Relaxed crystal structures

Sr2LaSbO6 (P21/c), relaxed in HSE06:
{"group": "P2_1/c", "cell": {"a": 5.893, "b": 6.041, "c": 10.247, "beta": 124.68}, "sites": [["Sr", "4e", 0.2614, 0.0437, 0.749], ["La", "2a", 0, 0, 0], ["Sb", "2d", 0.5, 0, 0.5], ["O", "4e", 0.1799, 0.0373, 0.2743], ["O", "4e", 0.2741, 0.6859, 0.0458], ["O", "4e", 0.3753, 0.2294, 0.0556]]}

Sr2LaBiO6 (P21/c), relaxed in HSE06:
{"group": "P2_1/c", "cell": {"a": 5.973, "b": 6.158, "c": 10.416, "beta": 124.66}, "sites": [["Sr", "4e", 0.2628, 0.0476, 0.7487], ["La", "2a", 0, 0, 0], ["Bi", "2d", 0.5, 0, 0.5], ["O", "4e", 0.1624, 0.0459, 0.2682], ["O", "4e", 0.2696, 0.6885, 0.0518], ["O", "4e", 0.3785, 0.2199, 0.0614]]}
